Relaxed structures from a DFT study of these cases:
- MoCl5 adsorbed on a full inhibitor layer of pinacolborane (bound by HBpin + H* → BC6H12O2* + H2; 2.8 per nm²) on amorphous SiO2 with 4.1 OH per nm²
- the reaction O-[C6H12BO2]* + MoCl5 → O-MoCl4* + [C6H12BO2]Cl at a full inhibitor layer of pinacolborane (bound by HBpin + H* → BC6H12O2* + H2; 2.8 per nm²) on amorphous SiO2 with 4.1 OH per nm²
- the reaction O-H* + MoCl5 → O-MoCl4* + HCl at a full inhibitor layer of pinacolborane (bound by HBpin + H* → BC6H12O2* + H2; 2.8 per nm²) on amorphous SiO2 with 4.1 OH per nm²
- MoCl5 adsorbed on a full inhibitor layer of pinacolborane (bound by HBpin + H* → BC6H12O2* + H2; 2.8 per nm²), less one molecule per cell, on amorphous SiO2 with 4.1 OH per nm²
- the reaction O-H* + MoCl5 → O-MoCl4* + HCl at a full inhibitor layer of pinacolborane (bound by HBpin + H* → BC6H12O2* + H2; 2.8 per nm²), less one molecule per cell, on amorphous SiO2 with 4.1 OH per nm²
- the reaction O-[C6H12BO2]* + MoCl5 → O-MoCl4* + [C6H12BO2]Cl at a full inhibitor layer of pinacolborane (bound by HBpin + H* → BC6H12O2* + H2; 2.8 per nm²), less one molecule per cell, on amorphous SiO2 with 4.1 OH per nm²

They can include metastable forms and reference structures, such as a clean host or a free molecule. Learned potentials proposed many of the starting structures, and made any amorphous part.

A slab (B4C24H56O68Si29), relaxed in r2SCAN+rVV10 with the first 34 atoms held:
181
Lattice="12.0481 0 0 -0.1842 12.0409 0 0 0 30" pbc="T T F"
H 6.495 8.504 6
H 1.397 2.37 6.221
H 5.891 4.253 6.189
H 11.44 11.547 6.235
O 0.269 11.591 6.618
O 0.771 2.226 6.933
O 8.161 3.645 7.092
H 10.633 4.226 7.212
Si 6.606 3.958 7.436
Si 6.571 8.685 7.449
Si 0.771 0.764 7.654
O 7.192 10.182 7.744
H 2.94 4.14 7.884
Si 9.444 3.98 8.027
O 5.941 2.668 8.148
O 7.549 7.546 8.092
O 5.076 8.57 8.086
O 2.237 0.405 8.21
O 6.488 5.182 8.481
O 9.145 0.083 8.704
O 11.695 0.874 8.784
O 9.067 5.368 8.81
O 3.884 10.753 8.875
O 9.703 2.679 8.951
Si 7.654 6.183 8.968
Si 7.948 10.878 9.001
Si 3.326 0.06 9.346
Si 10.2 1.178 9.301
Si 4.285 9.267 9.312
O 8.806 9.659 9.647
O 2.968 8.441 9.835
O 6.863 11.426 10.101
O 5.329 9.28 10.562
O 2.308 11.819 10.685
Si 3.011 4.288 9.324
O 3.008 5.882 9.47
O 4.473 1.16 9.659
Si 5.36 2.513 9.661
O 4.378 3.741 9.993
O 1.792 3.55 10.099
O 7.322 6.444 10.528
Si 2.839 7.021 10.572
O 6.546 2.612 10.771
O 10.349 1.113 10.907
Si 9.167 9.477 11.227
O 1.392 6.79 11.268
O 10.628 10.054 11.526
Si 1.311 3.314 11.632
O 11.739 3.291 11.558
O 4.122 7.034 11.583
Si 7.079 11.515 11.701
O 9.04 3.186 11.779
O 8.993 7.968 11.758
Si 10.458 2.381 11.926
Si 4.969 8.394 11.917
Si 7.603 2.449 11.986
Si 7.66 7.059 11.978
Si 2 0.295 12.133
O 7.96 0.87 12.067
O 8.112 10.343 12.108
O 1.964 1.928 12.202
O 0.311 11.832 12.371
O 1.778 4.585 12.547
O 6.402 7.948 12.521
Si 1.225 6.111 12.747
O 5.809 11.378 12.689
Si 11.374 10.654 12.83
O 4.007 9.273 12.864
O 7.966 5.926 13.079
O 2.756 11.634 13.253
O 10.733 1.86 13.422
O 11.777 6.067 13.386
O 0.174 9.397 13.388
O 7.03 2.82 13.454
O 1.96 7.267 13.644
Si 3.381 10.303 13.946
O 10.304 11.306 13.888
H 7.797 10.177 14.058
H 4.255 4.866 14.209
Si 1.15 8.509 14.325
Si 5.937 11.351 14.341
Si 10.243 0.771 14.506
H 3.037 2.786 14.639
Si 8.519 5.819 14.597
Si 7.305 1.969 14.823
O 9.087 4.311 14.802
O 9.752 6.865 14.826
O 7.213 10.461 14.772
O 6.183 0.808 14.911
O 8.723 1.178 14.871
Si 11.316 6.513 14.895
O 2.287 9.52 14.857
O 4.567 10.743 14.937
C 4.168 5.203 15.243
H 4.053 6.286 15.242
O 1.749 4.941 15.298
O 0.149 7.798 15.398
H 9.791 4.213 15.456
O 7.352 6.254 15.632
C 3.095 2.999 15.707
O 11.121 0.903 15.841
H 5.099 4.951 15.753
C 3.006 4.503 15.912
O 11.559 5.317 15.989
H 4.044 2.606 16.078
O 6.992 2.943 16.072
H 2.275 2.471 16.202
B 0.81 4.972 16.289
H 8.821 9.537 16.369
O 0.939 11.981 16.639
B 7.429 7.123 16.682
B 11.893 0.393 16.827
H 2.51 7.016 16.902
O 6.479 8.077 16.922
H 1.916 9.555 17.115
H 10.248 8.973 17.248
H 7.05 10.697 17.16
B 7.428 3.002 17.349
H 3.446 11.385 17.27
C 2.758 4.916 17.397
C 9.253 9.407 17.362
O 1.3 4.731 17.54
C 3.027 6.395 17.637
H 4.093 6.615 17.578
O 8.485 7.151 17.566
H 0.252 9.646 17.701
H 9.349 10.389 17.83
O 8.379 2.163 17.869
C 1.279 9.954 17.9
H 5.472 10.362 17.884
C 1.413 11.469 17.922
H 3.197 0.892 17.993
C 6.549 10.243 18.011
O 11.479 0.347 18.136
C 6.88 8.771 18.14
C 2.87 11.857 18.068
O 6.936 3.918 18.249
C 8.414 8.458 18.209
H 3.265 3.02 18.311
H 4.565 4.216 18.292
H 9.668 4.482 18.275
H 10.717 3.058 18.415
C 3.489 4.079 18.416
H 1.29 2.139 18.583
H 2.661 6.666 18.63
C 0.616 0.108 18.944
C 9.938 3.637 18.913
H 1.595 9.521 18.851
H 6.849 10.775 18.918
H 3.264 11.515 19.028
H 5.024 8.274 19.073
C 8.744 2.725 19.162
C 6.087 8.144 19.278
C 1.091 1.472 19.423
H 3.208 4.395 19.423
H 6.295 7.076 19.354
H 10.041 8.078 19.546
H 6.213 1.723 19.582
C 7.448 3.507 19.55
C 8.987 8.359 19.607
H 9.98 1.082 19.703
H 10.348 4.033 19.844
H 8.297 5.461 19.845
H 11.6 10.364 19.803
H 1.995 1.394 20.03
H 0.307 1.931 20.027
C 9.106 1.593 20.099
H 8.923 9.328 20.107
C 0.049 11.278 20.125
H 8.295 0.87 20.183
C 6.388 2.616 20.185
H 8.468 7.619 20.213
H 6.315 8.62 20.234
H 5.453 3.172 20.255
C 7.696 4.738 20.392
H 6.746 5.204 20.661
H 0.935 11.01 20.703
H 11.42 11.826 20.782
H 9.335 1.981 21.095
H 6.682 2.308 21.19
H 8.213 4.469 21.316

A slab (B4C24Cl5H56MoO68Si29, net moment 1 μB), relaxed in r2SCAN+rVV10 with the first 34 atoms held:
187
Lattice="12.0481 0 0 -0.1842 12.0409 0 0 0 30" pbc="T T F"
H 6.495 8.504 6
H 1.397 2.37 6.221
H 5.891 4.253 6.189
H 11.44 11.547 6.236
O 0.269 11.591 6.618
O 0.771 2.226 6.933
O 8.161 3.645 7.092
H 10.633 4.226 7.212
Si 6.606 3.958 7.436
Si 6.571 8.685 7.449
Si 0.771 0.764 7.654
O 7.192 10.182 7.744
H 2.94 4.14 7.884
Si 9.444 3.98 8.027
O 5.941 2.668 8.148
O 7.549 7.546 8.092
O 5.076 8.57 8.086
O 2.237 0.405 8.21
O 6.488 5.182 8.481
O 9.145 0.083 8.704
O 11.695 0.874 8.784
O 9.067 5.368 8.81
O 3.884 10.753 8.875
O 9.703 2.679 8.951
Si 7.654 6.183 8.968
Si 7.948 10.878 9.001
Si 3.326 0.06 9.346
Si 10.2 1.178 9.301
Si 4.285 9.267 9.312
O 8.806 9.659 9.647
O 2.968 8.441 9.835
O 6.863 11.426 10.101
O 5.329 9.28 10.562
O 2.308 11.819 10.685
Si 3.044 4.301 9.301
O 3.241 5.894 9.334
O 4.489 1.137 9.652
Si 5.362 2.495 9.666
O 4.352 3.691 10.016
O 1.765 3.689 10.084
Si 2.918 6.979 10.448
O 7.338 6.408 10.552
O 6.498 2.609 10.822
O 10.306 1.102 10.903
O 1.399 6.667 10.91
Si 9.14 9.439 11.233
O 11.662 3.319 11.461
O 4.117 7.02 11.55
O 10.609 10.013 11.524
Si 1.228 3.361 11.579
O 8.978 3.178 11.735
Si 7.087 11.487 11.721
O 8.96 7.935 11.791
Si 10.405 2.4 11.885
Si 4.952 8.387 11.906
Si 7.559 2.448 12.036
Si 7.63 7.019 12.028
Si 1.926 0.318 12.092
O 7.901 0.87 12.099
O 1.871 1.953 12.106
O 8.125 10.334 12.108
O 0.228 11.866 12.286
Si 1.11 6.205 12.42
O 1.622 4.647 12.527
O 6.367 7.924 12.526
O 3.984 9.289 12.825
Si 11.34 10.676 12.795
O 5.865 11.295 12.775
O 11.625 6.288 12.919
O 7.843 5.913 13.202
O 2.628 11.617 13.237
H 3.497 3.499 13.329
O 1.855 7.369 13.279
O 10.743 1.854 13.357
O 0.131 9.479 13.432
O 7.045 2.849 13.531
H 4.074 5.489 13.564
Si 3.301 10.286 13.898
O 10.288 11.322 13.904
H 3.62 1.945 14.174
C 3.843 3.009 14.232
Si 1.113 8.471 14.222
H 4.919 3.133 14.281
O 9.356 4.04 14.32
Si 5.846 11.4 14.411
Si 10.235 0.828 14.474
Si 8.656 5.489 14.542
Si 11.39 6.354 14.541
C 4.36 5.754 14.578
H 4.332 6.84 14.669
O 8.691 1.137 14.789
H 5.388 5.431 14.753
O 9.836 6.584 14.773
O 2.275 9.42 14.812
O 6.11 0.876 14.899
Si 7.305 1.966 14.9
O 4.438 10.81 14.9
H 9.934 3.842 15.076
O 11.939 4.945 15.139
H 9.817 10.201 15.071
O 0.141 7.621 15.198
O 7.028 10.571 15.176
B 1.22 4.668 15.315
O 1.756 3.423 15.374
O 2.109 5.693 15.426
C 3.208 3.587 15.475
C 3.434 5.157 15.622
O 11.094 1.035 15.809
O 7.91 5.484 15.993
Cl 9.595 9.239 15.968
O 7.149 2.793 16.277
Cl 6.331 7.952 16.267
H 3.779 1.752 16.452
O 0.198 11.211 16.545
C 3.668 2.809 16.68
H 2.795 11.35 16.708
B 11.721 0.319 16.778
Mo 7.264 9.945 16.934
H 4.637 3.179 16.994
O 9.808 4.414 17.02
C 3.854 5.635 17
H 3.791 6.725 17.012
B 8.747 5.304 17.076
H 4.883 5.361 17.237
H 1.931 9.129 17.27
H 11.113 6.934 17.354
H 2.278 0.744 17.476
H 2.968 2.935 17.508
Cl 8.39 11.901 17.513
B 6.711 2.684 17.575
H 0.133 3.331 17.643
H 0.383 5.091 17.617
C 2.277 11.719 17.592
H 3.184 5.25 17.768
H 0.26 8.956 17.822
C 0.973 10.984 17.772
Cl 5.33 10.574 17.874
C 1.186 9.503 17.973
O 11.719 0.722 18.086
O 6.157 1.571 18.141
C 11.973 4.269 18.159
O 8.737 6.04 18.226
C 10.475 4.433 18.322
O 6.769 3.751 18.445
C 10.946 6.946 18.431
H 10.501 10.3 18.525
H 2.926 11.571 18.453
H 10.141 2.338 18.553
H 10.489 7.898 18.694
C 10.026 5.824 18.876
H 11.916 6.88 18.926
Cl 8.065 8.986 18.863
C 0.085 11.68 18.852
H 4.096 3.77 19.003
H 1.549 9.31 18.985
C 9.923 3.255 19.098
H 0.386 4.216 19.15
H 8.85 3.365 19.203
H 3.859 1.627 19.407
C 11.017 10.781 19.353
C 6.011 1.8 19.568
H 1.691 1.041 19.687
C 6.12 3.366 19.699
H 4.952 5.155 19.677
C 4.781 4.083 19.78
H 10.285 11.376 19.902
C 1.023 0.248 20.017
H 4.683 0.165 19.963
C 4.673 1.252 20.024
H 8.113 1.394 19.979
H 11.411 10.009 20.017
H 6.87 12.029 20.019
H 10.381 3.179 20.086
C 7.126 1.044 20.279
C 9.858 5.885 20.379
H 1.426 11.529 20.538
H 0.31 0.672 20.726
H 4.314 3.901 20.748
H 9.151 5.147 20.741
H 9.505 6.877 20.664
H 7.925 3.394 20.944
C 6.935 3.834 20.892
H 7.026 4.92 20.853
H 10.821 5.712 20.866
H 4.484 1.532 21.063
H 7.027 1.144 21.361
H 6.402 3.573 21.809

A slab (B4C24Cl4H55MoO68Si29, net moment 1 μB), relaxed in r2SCAN+rVV10 with the first 34 atoms held:
185
Lattice="12.0481 0 0 -0.1842 12.0409 0 0 0 30" pbc="T T F"
H 6.495 8.504 6
H 1.397 2.37 6.221
H 5.891 4.253 6.189
H 11.44 11.547 6.236
O 0.269 11.591 6.618
O 0.771 2.226 6.933
O 8.161 3.645 7.092
H 10.633 4.226 7.212
Si 6.606 3.958 7.436
Si 6.571 8.685 7.449
Si 0.771 0.764 7.654
O 7.192 10.182 7.744
H 2.94 4.14 7.884
Si 9.444 3.98 8.027
O 5.941 2.668 8.148
O 7.549 7.546 8.092
O 5.076 8.57 8.086
O 2.237 0.405 8.21
O 6.488 5.182 8.481
O 9.145 0.083 8.704
O 11.695 0.874 8.784
O 9.067 5.368 8.81
O 3.884 10.753 8.875
O 9.703 2.679 8.951
Si 7.654 6.183 8.968
Si 7.948 10.878 9.001
Si 3.326 0.06 9.346
Si 10.2 1.178 9.301
Si 4.285 9.267 9.312
O 8.806 9.659 9.647
O 2.968 8.441 9.835
O 6.863 11.426 10.101
O 5.329 9.28 10.562
O 2.308 11.819 10.685
Si 3.022 4.299 9.309
O 3.171 5.894 9.378
O 4.486 1.141 9.651
Si 5.358 2.5 9.672
O 4.344 3.698 10.008
O 1.746 3.683 10.097
O 7.313 6.414 10.546
Si 2.894 6.995 10.486
O 10.292 1.093 10.901
O 6.469 2.607 10.863
O 1.386 6.743 11.011
Si 9.148 9.434 11.228
O 11.641 3.309 11.479
O 10.632 9.956 11.498
Si 1.204 3.358 11.592
O 4.105 7.028 11.575
O 8.965 3.167 11.718
Si 7.09 11.477 11.719
O 8.947 7.929 11.778
Si 10.387 2.38 11.897
Si 4.938 8.401 11.913
Si 7.615 7.029 12.014
Si 1.9 0.322 12.075
O 7.893 0.859 12.122
O 1.86 1.957 12.112
Si 7.558 2.436 12.056
O 8.138 10.334 12.102
O 0.207 11.862 12.205
O 1.589 4.643 12.546
Si 1.093 6.203 12.495
O 6.352 7.928 12.54
O 3.949 9.295 12.825
Si 11.372 10.642 12.753
O 5.851 11.278 12.75
O 11.607 6.344 12.988
O 7.855 5.918 13.177
O 2.573 11.623 13.238
O 0.266 9.464 13.31
O 10.694 1.834 13.371
H 3.519 3.448 13.407
O 1.88 7.261 13.453
O 7.132 2.822 13.591
H 3.933 5.448 13.785
O 10.355 11.28 13.849
Si 3.264 10.307 13.894
H 3.553 1.846 14.164
O 9.504 4.128 14.222
Si 1.136 8.484 14.245
C 3.793 2.899 14.301
H 4.868 2.987 14.433
Si 5.842 11.362 14.39
Si 10.286 0.729 14.466
Si 8.703 5.508 14.491
Si 11.365 6.463 14.609
C 4.305 5.614 14.793
O 9.795 6.681 14.823
O 6.17 0.826 14.907
O 8.751 1.022 14.884
Si 7.387 1.884 14.924
H 10.165 3.929 14.901
H 5.336 5.259 14.851
O 2.284 9.433 14.855
O 4.402 10.852 14.868
H 4.292 6.691 14.969
O 6.992 10.437 15.082
O 11.952 5.08 15.231
O 0.093 7.75 15.247
O 1.647 3.428 15.299
C 3.088 3.425 15.533
B 1.203 4.703 15.452
O 11.203 0.979 15.757
O 2.149 5.609 15.823
C 3.439 4.948 15.85
O 7.884 5.407 15.9
O 7.246 2.698 16.319
Cl 6.399 7.692 16.303
H 2.917 1.486 16.387
Cl 9.386 10.094 16.583
C 3.326 2.456 16.671
Mo 7.171 9.648 16.814
O 0.731 11.792 16.811
B 11.795 0.459 16.854
H 4.394 2.333 16.862
B 8.684 5.396 17.027
O 9.843 4.655 17.072
C 4.016 5.194 17.23
H 4.997 4.731 17.352
H 4.124 6.271 17.375
H 10.76 7.409 17.413
H 1.172 9.281 17.355
Cl 5.413 10.799 17.536
B 7.01 2.437 17.641
H 2.833 2.788 17.584
H 0.255 5.738 17.687
H 2.962 10.763 17.692
H 0.268 3.974 17.869
H 11.573 9.667 17.857
H 3.345 4.822 18.004
O 11.288 0.624 18.119
O 8.493 6.182 18.126
C 0.574 9.792 18.11
C 0.964 11.255 18.142
O 6.929 1.187 18.197
C 11.946 4.91 18.293
H 2.991 0.343 18.374
C 10.436 4.842 18.393
C 2.44 11.361 18.437
C 10.54 7.388 18.481
O 6.811 3.445 18.558
H 10.407 2.733 18.696
H 9.967 8.278 18.727
H 1.431 1.887 18.89
C 9.749 6.162 18.878
H 4.355 2.499 19.046
H 11.484 7.42 19.025
C 0.218 0.1 19.055
H 0.761 9.32 19.075
Cl 7.624 9.324 19.087
H 8.956 3.583 19.249
C 10.037 3.629 19.196
H 0.322 5.012 19.296
H 2.673 10.956 19.425
C 6.811 1.328 19.647
H 4.827 0.429 19.731
C 0.941 1.294 19.663
H 10.684 10.617 19.703
C 6.365 2.826 19.805
H 4.626 4.068 19.81
H 8.963 1.618 19.858
C 4.854 3.004 19.87
H 8.223 11.995 19.947
H 5.971 11.378 20.142
C 11.342 11.371 20.134
C 5.792 0.36 20.223
C 8.171 0.979 20.234
H 0.217 1.929 20.173
H 10.445 3.663 20.209
H 1.694 0.975 20.387
C 9.436 6.216 20.357
H 8.95 7.165 20.585
H 10.917 0.021 20.718
H 8.778 5.409 20.661
H 4.454 2.617 20.808
H -0.001 10.883 20.81
H 10.36 6.157 20.939
H 8.052 3.44 21.048
C 6.971 3.531 21.003
H 6.701 4.587 20.976
H 5.658 0.587 21.284
H 8.15 1.033 21.324
H 6.559 3.1 21.918

A slab (B4C24H56O68Si29), relaxed in r2SCAN+rVV10 with the first 34 atoms held:
181
Lattice="12.0481 0 0 -0.1842 12.0409 0 0 0 30" pbc="T T F"
H 6.495 8.504 6
H 1.397 2.37 6.221
H 5.891 4.253 6.189
H 11.44 11.547 6.236
O 0.269 11.591 6.618
O 0.771 2.226 6.933
O 8.161 3.645 7.092
H 10.633 4.226 7.212
Si 6.606 3.958 7.436
Si 6.571 8.685 7.449
Si 0.771 0.764 7.654
O 7.192 10.182 7.744
H 2.94 4.14 7.884
Si 9.444 3.98 8.027
O 5.941 2.668 8.148
O 7.549 7.546 8.092
O 5.076 8.57 8.086
O 2.237 0.405 8.21
O 6.488 5.182 8.481
O 9.145 0.083 8.704
O 11.695 0.874 8.784
O 9.067 5.368 8.81
O 3.884 10.753 8.875
O 9.703 2.679 8.951
Si 7.654 6.183 8.968
Si 7.948 10.878 9.001
Si 3.326 0.06 9.346
Si 10.2 1.178 9.301
Si 4.285 9.267 9.312
O 8.806 9.659 9.647
O 2.968 8.441 9.835
O 6.863 11.426 10.101
O 5.329 9.28 10.562
O 2.308 11.819 10.685
Si 3.021 4.295 9.32
O 3.064 5.892 9.437
O 4.474 1.158 9.659
Si 5.361 2.51 9.66
O 4.375 3.732 9.999
O 1.791 3.591 10.108
O 7.322 6.447 10.527
Si 2.853 7.011 10.55
O 6.542 2.622 10.772
O 10.342 1.11 10.907
O 1.394 6.73 11.203
Si 9.17 9.49 11.227
O 10.64 10.054 11.521
Si 1.306 3.32 11.632
O 11.736 3.286 11.553
O 4.12 7.034 11.582
O 9.006 7.973 11.746
Si 7.082 11.503 11.711
O 9.036 3.186 11.77
Si 10.452 2.38 11.922
Si 4.974 8.392 11.916
Si 7.597 2.455 11.988
Si 7.678 7.068 11.97
Si 1.993 0.295 12.128
O 7.936 0.878 12.077
O 8.122 10.349 12.095
O 1.967 1.931 12.192
O 0.303 11.842 12.359
O 6.402 7.928 12.529
O 1.756 4.577 12.579
Si 1.218 6.12 12.707
O 5.807 11.364 12.7
Si 11.369 10.661 12.826
O 4.017 9.263 12.882
O 8.026 5.931 13.057
O 2.734 11.619 13.254
O 10.726 1.861 13.421
O 11.774 6.065 13.358
O 0.162 9.417 13.414
O 7.035 2.854 13.459
O 1.939 7.324 13.545
Si 3.364 10.292 13.95
O 10.322 11.309 13.897
H 3.913 4.025 14.02
H 4.428 5.694 14.289
Si 1.138 8.508 14.32
Si 5.912 11.38 14.351
Si 10.226 0.764 14.491
Si 8.562 5.729 14.562
O 9.151 4.222 14.673
O 8.697 1.138 14.839
Si 7.308 1.97 14.808
H 2.299 2.587 14.78
C 4.244 4.734 14.776
O 6.134 0.862 14.863
Si 11.372 6.436 14.901
O 9.792 6.74 14.948
O 2.283 9.502 14.879
O 7.211 10.601 14.863
O 4.542 10.753 14.941
H 7.239 9.662 15.11
H 5.189 4.39 15.199
O 1.942 5.308 15.303
H 9.698 4.049 15.449
O 0.162 7.754 15.388
H 3.853 2.085 15.47
O 7.374 6.08 15.615
C 2.831 2.384 15.712
O 11.056 0.944 15.859
C 3.22 4.912 15.876
O 11.707 5.186 15.916
O 7.173 2.898 16.118
B 0.956 4.767 16.083
H 2.34 1.546 16.207
H 3.703 6.966 16.233
O 7.548 8.364 16.337
C 2.815 3.598 16.623
B 7.434 7.017 16.597
C 3.641 6.041 16.811
O 0.688 11.764 16.755
B 11.721 0.373 16.885
O 1.404 3.848 16.985
H 9.53 9.795 16.979
H 8.264 11.026 17.023
H 5.941 10.303 17.139
H 4.621 5.843 17.251
H 1.205 9.233 17.253
B 7.3 2.712 17.456
C 8.662 10.151 17.536
H 3.041 10.739 17.505
H 4.681 3.345 17.628
H 2.915 6.185 17.615
H 9.955 7.612 17.629
C 7.619 9.055 17.629
H 11.623 9.612 17.809
C 3.619 3.357 17.878
O 7.444 6.724 17.935
C 6.229 9.601 17.92
H 5.492 8.795 17.953
C 0.635 9.736 18.031
C 1.026 11.204 18.057
H 3.049 0.321 18.168
O 11.264 0.428 18.181
O 6.669 1.715 18.158
O 8.046 3.553 18.234
H 3.382 2.385 18.309
C 2.523 11.332 18.261
H 8.99 10.458 18.529
H 1.311 1.904 18.646
H 3.434 4.127 18.627
C 9.526 7.639 18.633
C 8.022 7.888 18.588
H 6.206 10.132 18.873
C 0.321 0.02 19.032
H 0.854 9.251 18.984
H 9.01 0.823 19.069
H 9.701 6.67 19.103
H 10.043 8.407 19.21
H 2.806 10.957 19.248
C 0.997 1.3 19.497
C 7.124 1.8 19.537
H 5.804 4.24 19.504
H 7.507 11.789 19.545
C 7.733 3.252 19.618
C 8.161 0.711 19.743
H 7.154 5.28 19.921
H 11.018 10.451 19.896
H 9.797 2.729 19.996
H 6.38 7.965 19.998
C 7.468 8.027 19.991
H 1.862 1.093 20.13
H 0.28 1.891 20.07
C 6.727 4.294 20.083
H 5.117 2.253 20.232
C 11.625 11.297 20.216
H 5.557 0.543 20.269
C 5.927 1.556 20.438
C 9.015 3.358 20.42
H 9.362 4.393 20.403
H 7.767 8.989 20.415
H 7.866 7.241 20.634
H 8.527 0.708 20.772
H 11 11.964 20.813
H 0.385 10.927 20.851
H 6.487 4.17 21.14
H 6.21 1.646 21.489
H 8.849 3.072 21.461

A slab (B4C24Cl5H56MoO68Si29, net moment 1 μB), relaxed in r2SCAN+rVV10 with the first 34 atoms held:
187
Lattice="12.0481 0 0 -0.1842 12.0409 0 0 0 30" pbc="T T F"
H 6.495 8.504 6
H 1.397 2.37 6.221
H 5.891 4.253 6.189
H 11.44 11.547 6.236
O 0.269 11.591 6.618
O 0.771 2.226 6.933
O 8.161 3.645 7.092
H 10.633 4.226 7.212
Si 6.606 3.958 7.436
Si 6.571 8.685 7.449
Si 0.771 0.764 7.654
O 7.192 10.182 7.744
H 2.94 4.14 7.884
Si 9.444 3.98 8.027
O 5.941 2.668 8.148
O 7.549 7.546 8.092
O 5.076 8.57 8.086
O 2.237 0.405 8.21
O 6.488 5.182 8.481
O 9.145 0.083 8.704
O 11.695 0.874 8.784
O 9.067 5.368 8.81
O 3.884 10.753 8.875
O 9.703 2.679 8.951
Si 7.654 6.183 8.968
Si 7.948 10.878 9.001
Si 3.326 0.06 9.346
Si 10.2 1.178 9.301
Si 4.285 9.267 9.312
O 8.806 9.659 9.647
O 2.968 8.441 9.835
O 6.863 11.426 10.101
O 5.329 9.28 10.562
O 2.308 11.819 10.685
Si 3.011 4.32 9.335
O 3.005 5.911 9.513
O 4.474 1.165 9.662
Si 5.37 2.515 9.684
O 4.373 3.743 9.993
O 1.772 3.669 10.15
O 7.299 6.447 10.524
Si 2.818 7.047 10.618
O 10.338 1.085 10.898
O 6.502 2.617 10.878
Si 9.191 9.453 11.207
O 1.379 6.821 11.353
O 10.699 9.949 11.4
O 11.68 3.306 11.52
Si 1.239 3.362 11.647
O 4.092 7.071 11.635
O 8.996 7.942 11.735
Si 7.123 11.48 11.704
O 9.05 3.169 11.757
Si 10.452 2.344 11.921
Si 4.96 8.429 11.931
Si 7.637 2.419 12.042
Si 7.644 7.074 11.967
Si 1.967 0.344 12.094
O 7.983 0.847 12.068
O 1.915 1.969 12.139
O 8.188 10.349 12.08
O 0.265 11.902 12.214
O 6.39 7.962 12.525
Si 11.478 10.607 12.642
O 1.585 4.606 12.674
O 5.865 11.338 12.708
Si 1.114 6.164 12.828
O 3.992 9.324 12.866
O 0.497 9.453 13.041
H 3.779 3.17 13.072
O 7.931 5.937 13.075
O 2.687 11.684 13.245
O 10.776 1.783 13.391
H 3.687 5.218 13.544
O 11.671 6.174 13.521
O 7.318 2.734 13.61
H 4.197 1.547 13.651
O 1.886 7.229 13.8
O 10.43 11.148 13.763
C 4.235 2.608 13.881
H 5.272 2.911 13.947
Si 3.367 10.38 13.93
Si 1.177 8.632 14.251
Si 10.467 0.59 14.442
H 5.241 5.157 14.366
Si 6.01 11.252 14.355
C 4.176 5.346 14.502
Si 8.465 5.898 14.6
O 9.237 4.495 14.832
H 4.056 6.383 14.817
O 9.56 7.109 14.812
O 7.183 10.255 14.761
O 6.439 0.682 14.946
Si 7.604 1.783 14.921
Si 11.146 6.889 14.9
O 2.308 9.583 14.873
O 4.548 10.84 14.91
O 8.99 0.954 14.978
O 2.12 2.595 15.099
C 3.567 2.892 15.194
O -0.081 8.254 15.204
H 7.004 9.436 15.271
O 11.553 0.616 15.617
C 3.64 4.431 15.584
B 1.545 3.617 15.745
O 7.268 6.128 15.658
H 9.224 4.198 15.754
O 2.227 4.766 15.871
H 3.861 0.933 15.997
O 7.435 2.708 16.242
C 4.023 1.965 16.304
O 11.47 6.071 16.296
O 6.681 8.324 16.435
H 5.073 2.103 16.539
Cl 0.014 3.357 16.65
H 5.457 4.454 16.74
B 6.961 6.991 16.662
B 0.034 0.185 16.787
C 4.406 4.709 16.855
O 1.187 11.956 16.928
H 4.337 5.772 17.073
H 8.345 10.25 17.093
H 3.43 2.142 17.202
H 4.772 9.789 17.343
H 6.075 10.996 17.278
H 2.195 9.556 17.363
H 0.44 9.482 17.534
B 7.249 2.433 17.57
H 4.005 4.168 17.71
C 6.735 8.992 17.748
H 8.88 8.72 17.816
C 5.713 10.104 17.79
O 11.355 0.006 17.937
C 8.151 9.528 17.888
Cl 9.394 4.825 18.005
O 6.881 6.647 17.975
H 4.352 7.658 17.991
C 1.361 9.821 18.012
Mo 11.581 5.646 18.061
H 3.481 11.5 18.147
O 7.434 1.206 18.159
C 1.352 11.323 18.228
Cl 1.701 6.406 18.332
O 6.854 3.411 18.436
C 6.402 7.806 18.711
H 8.293 10.037 18.842
H 5.529 10.381 18.828
C 2.671 11.776 18.821
C 4.908 7.616 18.928
H 2.884 0.811 18.968
H 0.954 1.841 19.01
H 1.472 9.284 18.954
C 0.09 11.824 19.009
Cl 10.835 7.476 19.142
H 4.802 1.899 19.152
H 9.399 2.494 19.428
H 4.74 6.637 19.378
H 11.194 9.945 19.473
H 9.491 0.74 19.556
C 7.495 1.469 19.598
H 4.502 8.378 19.595
C 0.508 1.117 19.691
C 6.68 2.8 19.737
H 4.671 3.524 19.84
H 2.839 11.289 19.786
C 8.97 1.623 19.927
C 5.187 2.568 19.923
Cl 11.926 4.28 19.874
H 8.203 7.814 19.91
H 11.601 1.517 20.026
C 7.124 7.872 20.041
C 11.558 10.829 19.988
H 5.882 0.094 20.058
H 7.327 11.454 20.208
C 6.905 0.305 20.364
H 10.728 11.283 20.533
H 1.159 1.01 20.561
H 8.229 4.055 20.59
H 6.875 8.803 20.557
H 6.809 7.04 20.672
H 0.264 10.521 20.717
C 7.204 3.752 20.794
H 6.582 4.649 20.803
H 4.965 2.142 20.903
H 9.136 1.72 21.002
H 6.907 0.532 21.433
H 7.155 3.291 21.783
